Relaxed crystal structures

Sb2Te2Se (R-3m), relaxed in optB88-vdW:
{"group": "R-3m", "cell": {"a": 4.256, "c": 30.327}, "sites": [["Sb", "6c", 0, 0, 0.3929], ["Te", "6c", 0, 0, 0.216], ["Se", "3a", 0, 0, 0]]}

Rb2SeS2 (Cmc21), relaxed in r2SCAN+rVV10:
{"group": "Cmc2_1", "cell": {"a": 7.51, "b": 10.455, "c": 7.681}, "sites": [["Rb", "4a", 0, 0.072, 0], ["Rb", "4a", 0, 0.3967, 0.2108], ["Se", "4a", 0, 0.287, 0.6679], ["S", "8b", 0.2331, 0.3381, 0.8359]]}

Ga2Te2Se (Cc), relaxed in r2SCAN+rVV10:
{"group": "Cc", "cell": {"a": 12.297, "b": 7.061, "c": 7.906, "beta": 120.75}, "sites": [["Ga", "4a", 0.985, 0.0571, 0.991], ["Ga", "4a", 0.3299, 0.1053, 0.9936], ["Te", "4a", 0.1288, 0.1121, 0.3774], ["Te", "4a", 0.4717, 0.0841, 0.3817], ["Se", "4a", 0.7858, 0.0887, 0.3579]]}
